Relaxed crystal structures

MgAlCrS4 (Imma), relaxed in r2SCAN:
{"group": "Imma", "cell": {"a": 7.168, "b": 7.218, "c": 10.189}, "sites": [["Mg", "4e", 0, 0.25, 0.6266], ["Al", "4c", 0.25, 0.25, 0.25], ["Cr", "4a", 0, 0, 0], ["S", "8h", 0, 0.0246, 0.2379], ["S", "8i", 0.2263, 0.25, 0.013]]}

MgAlCrS4 (Pnma), relaxed in r2SCAN:
{"group": "Pnma", "cell": {"a": 12.565, "b": 7.23, "c": 5.908}, "sites": [["Cr", "4a", 0, 0, 0], ["Mg", "4c", 0.2644, 0.25, 1.0008], ["Al", "4c", 0.0841, 0.25, 0.4106], ["S", "4c", 0.084, 0.25, 0.7895], ["S", "4c", 0.426, 0.25, 0.2719], ["S", "8d", 0.1583, 0.0047, 0.243]]}

Mg3Cr2Si3O12 (Ia-3d), relaxed in r2SCAN:
{"group": "Ia-3d", "cell": {"a": 11.604}, "sites": [["Mg", "24c", 0.125, 0, 0.25], ["Cr", "16a", 0, 0, 0], ["Si", "24d", 0.375, 0, 0.25], ["O", "96h", 0.0338, 0.054, 0.6568]]}
